Relaxed crystal structures

K3CrF6 (Fm-3m), relaxed in r2SCAN+U+rVV10:
{"group": "Fm-3m", "cell": {"a": 8.668}, "sites": [["K", "4a", 0, 0, 0], ["K", "8c", 0.25, 0.25, 0.25], ["Cr", "4b", 0.5, 0.5, 0.5], ["F", "24e", 0.2806, 0, 0]]}

CrF2 (Pca21), relaxed in r2SCAN+U+rVV10:
{"group": "Pca2_1", "cell": {"a": 6.303, "b": 4.559, "c": 5.374}, "sites": [["Cr", "4a", 0.8927, 0.747, 0.25], ["F", "4a", 0.6736, 0.9704, 0.4398], ["F", "4a", 0.9142, 0.5107, 0.5613]]}

CrF2 (P21/c), relaxed in r2SCAN+U+rVV10:
{"group": "P2_1/c", "cell": {"a": 5.056, "b": 5.392, "c": 5.354, "beta": 95.18}, "sites": [["Cr", "2a", 0, 0, 0], ["Cr", "2d", 0.5, 0, 0.5], ["F", "4e", 0.3168, 0.3168, 0.4069], ["F", "4e", 0.8003, 0.1622, 0.7029]]}

CrF2 (I41/a), relaxed in r2SCAN+U+rVV10:
{"group": "I4_1/a", "origin": 2, "cell": {"a": 9.647, "c": 3.414}, "sites": [["Cr", "8c", 0, 0, 0], ["F", "16f", 0.8987, 0.1156, 0.3741]]}

CrF2 (Pbcn), relaxed in r2SCAN+U+rVV10:
{"group": "Pbcn", "cell": {"a": 4.807, "b": 5.481, "c": 5.678}, "sites": [["Cr", "4c", 0, 0.1978, 0.25], ["F", "8d", 0.2561, 0.4414, 0.3881]]}
